Relaxed structures: F-43m AlP(110) on P63mc ZnO(10-10)

4 cells of AlP(110) on 5 of ZnO(10-10), with [001] along [0001]; the film is strained by +4.6% and −4.8% in the plane and +0.7% along its normal. The learned potential PET-MAD placed the film on the substrate, for up to three pairs of terminations. DFT then relaxed up to 6 Å on each side of the interface, with the rest of the substrate held and the rest of the film rigid, and the same atoms of each slab alone.

The interface (40 Al, 80 O, 40 P and 80 Zn atoms), relaxed in r2SCAN+rVV10:
240
Lattice="0 5.2019 0 -16.1602 0 0 0 0 53.76" pbc="T T F"
O -14.547 3.217 6.864
O -11.315 3.217 6.864
O -8.083 3.217 6.864
O -4.851 3.217 6.864
O -1.619 3.217 6.864
Zn -14.551 5.027 7.188
Zn -11.319 5.027 7.188
Zn -8.087 5.027 7.188
Zn -4.855 5.027 7.188
Zn -1.623 5.027 7.188
Zn -12.931 2.608 7.666
Zn -9.699 2.608 7.666
Zn -6.467 2.608 7.666
Zn -3.235 2.608 7.666
Zn -0.003 2.608 7.666
O -12.935 0.644 7.793
O -9.703 0.644 7.793
O -6.471 0.644 7.793
O -3.239 0.644 7.793
O -0.007 0.644 7.793
O -12.929 3.235 9.622
O -9.697 3.235 9.622
O -6.465 3.235 9.622
O -3.233 3.235 9.622
O -0.001 3.235 9.622
Zn -12.93 5.194 9.695
Zn -9.698 5.194 9.695
Zn -6.465 5.194 9.695
Zn -3.233 5.194 9.695
Zn -0.002 5.194 9.695
Zn -14.545 2.624 10.54
Zn -11.313 2.624 10.54
Zn -8.081 2.624 10.54
Zn -4.849 2.624 10.54
Zn -1.617 2.624 10.54
O -14.545 0.644 10.572
O -11.313 0.644 10.572
O -8.081 0.644 10.572
O -4.849 0.644 10.572
O -1.617 0.644 10.572
Zn -14.544 0.002 12.426
Zn -11.312 0.002 12.426
Zn -8.08 0.002 12.426
Zn -4.848 0.002 12.426
Zn -1.616 0.002 12.426
O -14.544 3.228 12.426
O -11.312 3.228 12.426
O -8.08 3.228 12.426
O -4.848 3.228 12.426
O -1.616 3.228 12.426
O -12.928 0.627 13.359
O -9.696 0.627 13.359
O -6.464 0.627 13.359
O -3.232 0.627 13.359
O 0 0.627 13.359
Zn -12.928 2.603 13.359
Zn -9.696 2.603 13.359
Zn -6.464 2.603 13.359
Zn -3.232 2.603 13.359
Zn 0 2.603 13.359
Zn -12.928 0.002 15.225
Zn -9.696 0.002 15.225
Zn -6.464 0.002 15.225
Zn -3.232 0.002 15.225
Zn 0 0.002 15.225
O -12.928 3.228 15.225
O -9.696 3.228 15.225
O -6.464 3.228 15.225
O -3.232 3.228 15.225
O 0 3.228 15.225
O -14.544 0.627 16.158
O -11.312 0.627 16.158
O -8.08 0.627 16.158
O -4.848 0.627 16.158
O -1.616 0.627 16.158
Zn -14.544 2.603 16.158
Zn -11.312 2.603 16.158
Zn -8.08 2.603 16.158
Zn -4.848 2.603 16.158
Zn -1.616 2.603 16.158
Zn -14.544 0.002 18.024
Zn -11.312 0.002 18.024
Zn -8.08 0.002 18.024
Zn -4.848 0.002 18.024
Zn -1.616 0.002 18.024
O -14.544 3.228 18.024
O -11.312 3.228 18.024
O -8.08 3.228 18.024
O -4.848 3.228 18.024
O -1.616 3.228 18.024
O -12.928 0.627 18.957
O -9.696 0.627 18.957
O -6.464 0.627 18.957
O -3.232 0.627 18.957
O 0 0.627 18.957
Zn -12.928 2.603 18.957
Zn -9.696 2.603 18.957
Zn -6.464 2.603 18.957
Zn -3.232 2.603 18.957
Zn 0 2.603 18.957
Zn -12.928 0.002 20.823
Zn -9.696 0.002 20.823
Zn -6.464 0.002 20.823
Zn -3.232 0.002 20.823
Zn 0 0.002 20.823
O -12.928 3.228 20.823
O -9.696 3.228 20.823
O -6.464 3.228 20.823
O -3.232 3.228 20.823
O 0 3.228 20.823
O -14.544 0.627 21.756
O -11.312 0.627 21.756
O -8.08 0.627 21.756
O -4.848 0.627 21.756
O -1.616 0.627 21.756
Zn -14.544 2.603 21.756
Zn -11.312 2.603 21.756
Zn -8.08 2.603 21.756
Zn -4.848 2.603 21.756
Zn -1.616 2.603 21.756
Zn -4.847 0.007 23.604
O -14.552 3.243 23.593
O -11.303 3.243 23.593
O -8.122 3.224 23.606
O -4.847 3.235 23.622
O -1.572 3.224 23.605
Zn -8.136 5.188 23.606
Zn -1.559 5.188 23.607
Zn -14.554 0.013 23.658
Zn -11.301 0.013 23.658
O -6.508 0.649 24.425
O -3.186 0.649 24.426
Zn -12.927 2.605 24.47
Zn -6.479 2.608 24.539
Zn -3.215 2.608 24.539
O -12.927 0.627 24.638
Zn -16.145 2.599 24.56
Zn -9.709 2.599 24.56
O -9.695 0.613 24.674
O 0.001 0.613 24.674
Zn -6.377 0.033 26.271
Zn -3.316 0.032 26.273
O -12.926 3.246 26.289
O -16.058 3.226 26.399
O -9.794 3.226 26.4
O -6.595 3.296 26.356
O -3.096 3.296 26.356
Zn -12.926 0.002 26.503
Zn -9.519 5.19 26.539
Zn -0.173 5.19 26.539
O -4.847 0.903 26.942
Zn -4.846 2.727 27.349
Zn -14.468 2.639 27.399
Zn -11.384 2.639 27.399
Zn -8.115 2.668 27.435
Zn -1.577 2.668 27.435
O -7.822 0.693 27.537
O -1.87 0.693 27.537
O -14.636 0.637 27.551
O -11.216 0.638 27.551
Al -7.098 5.193 29.094
Al -2.592 5.192 29.095
P -12.925 3.564 29.218
P -4.845 4.098 29.171
Al -14.842 5.038 29.168
Al -11.008 5.039 29.168
P -8.973 3.761 29.315
P -0.716 3.759 29.315
Al -4.844 2.623 31.027
P -14.928 1.139 31.138
P -10.921 1.139 31.138
P -6.862 1.284 31.069
P -2.826 1.284 31.07
Al -12.925 2.395 31.245
Al -8.912 2.453 31.224
Al -0.776 2.453 31.224
Al -6.842 5.116 33.042
Al -2.847 5.115 33.042
P -12.924 3.794 33.12
P -8.872 3.821 33.125
P -4.844 3.812 33.08
P -0.816 3.821 33.126
Al -14.948 5.045 33.115
Al -10.9 5.045 33.115
P -14.944 1.2 35.047
P -10.904 1.2 35.047
P -6.864 1.2 35.047
P -2.824 1.2 35.047
Al -12.924 2.471 35.048
Al -8.884 2.471 35.048
Al -4.844 2.471 35.048
Al -0.804 2.471 35.048
P -12.924 3.801 36.993
P -8.884 3.801 36.993
P -4.844 3.801 36.993
P -0.804 3.801 36.993
Al -14.944 5.072 36.993
Al -10.904 5.072 36.993
Al -6.864 5.072 36.993
Al -2.824 5.072 36.993
P -14.944 1.2 38.938
P -10.904 1.2 38.938
P -6.864 1.2 38.938
P -2.824 1.2 38.938
Al -12.924 2.471 38.939
Al -8.884 2.471 38.939
Al -4.844 2.471 38.939
Al -0.804 2.471 38.939
P -12.924 3.801 40.884
P -8.884 3.801 40.884
P -4.844 3.801 40.884
P -0.804 3.801 40.884
Al -14.944 5.072 40.884
Al -10.904 5.072 40.884
Al -6.864 5.072 40.884
Al -2.824 5.072 40.884
Al -12.923 2.46 42.812
Al -8.883 2.46 42.812
Al -4.843 2.46 42.812
Al -0.803 2.46 42.812
P -14.944 1.176 42.854
P -10.904 1.176 42.854
P -6.864 1.176 42.854
P -2.824 1.176 42.854
P -12.924 3.803 44.769
P -8.884 3.803 44.769
P -4.844 3.803 44.769
P -0.804 3.803 44.769
Al -14.943 5.078 44.865
Al -10.903 5.078 44.865
Al -6.863 5.078 44.865
Al -2.823 5.078 44.865
Al -12.929 2.083 46.338
Al -8.889 2.083 46.338
Al -4.849 2.083 46.338
Al -0.809 2.083 46.338
P -14.95 1.043 46.918
P -10.91 1.043 46.918
P -6.87 1.043 46.918
P -2.83 1.043 46.918

The strained slab of F-43m AlP(110) alone (40 Al and 40 P atoms), relaxed in r2SCAN+rVV10:
80
Lattice="0 5.2019 0 -16.1602 0 0 0 0 32" pbc="T T F"
P -4.848 3.633 7.05
P -0.807 3.632 7.049
P -12.927 3.632 7.05
P -8.887 3.633 7.051
Al -14.947 4.67 7.627
Al -10.907 4.671 7.628
Al -6.867 4.671 7.628
Al -2.827 4.67 7.626
Al -12.924 2.466 9.101
Al -8.883 2.466 9.102
Al -4.843 2.466 9.1
Al -0.804 2.466 9.1
P -14.945 1.191 9.194
P -10.905 1.191 9.195
P -6.864 1.191 9.195
P -2.825 1.19 9.194
P -12.924 3.767 11.112
P -8.883 3.767 11.112
P -4.844 3.765 11.112
P -0.804 3.766 11.112
Al -14.943 5.049 11.151
Al -10.903 5.049 11.152
Al -6.862 5.049 11.152
Al -2.823 5.049 11.152
P -14.943 1.19 13.08
P -10.903 1.19 13.08
P -6.863 1.19 13.08
P -2.823 1.19 13.08
Al -12.923 2.461 13.081
Al -8.883 2.461 13.081
Al -4.843 2.461 13.081
Al -0.803 2.461 13.081
P -12.923 3.791 15.026
P -8.883 3.791 15.026
P -4.843 3.791 15.026
P -0.803 3.791 15.026
Al -14.943 5.062 15.026
Al -10.903 5.062 15.026
Al -6.863 5.062 15.026
Al -2.823 5.062 15.026
P -14.943 1.19 16.971
P -10.903 1.19 16.971
P -6.863 1.19 16.971
P -2.823 1.19 16.971
Al -12.923 2.461 16.971
Al -8.883 2.461 16.971
Al -4.843 2.461 16.971
Al -0.803 2.461 16.971
P -12.923 3.791 18.917
P -8.883 3.791 18.917
P -4.843 3.791 18.917
P -0.803 3.791 18.917
Al -14.943 5.062 18.917
Al -10.903 5.062 18.917
Al -6.863 5.062 18.917
Al -2.823 5.062 18.917
Al -12.922 2.45 20.845
Al -8.882 2.45 20.845
Al -4.842 2.45 20.845
Al -0.802 2.45 20.845
P -14.943 1.166 20.887
P -10.903 1.166 20.887
P -6.863 1.166 20.887
P -2.823 1.166 20.887
P -12.923 3.793 22.802
P -8.883 3.793 22.802
P -4.843 3.793 22.802
P -0.803 3.793 22.802
Al -14.942 5.068 22.898
Al -10.902 5.068 22.898
Al -6.862 5.068 22.898
Al -2.822 5.068 22.898
Al -12.928 2.073 24.371
Al -8.888 2.073 24.371
Al -4.848 2.073 24.371
Al -0.808 2.073 24.371
P -14.949 1.033 24.951
P -10.909 1.033 24.951
P -6.869 1.033 24.951
P -2.829 1.033 24.951
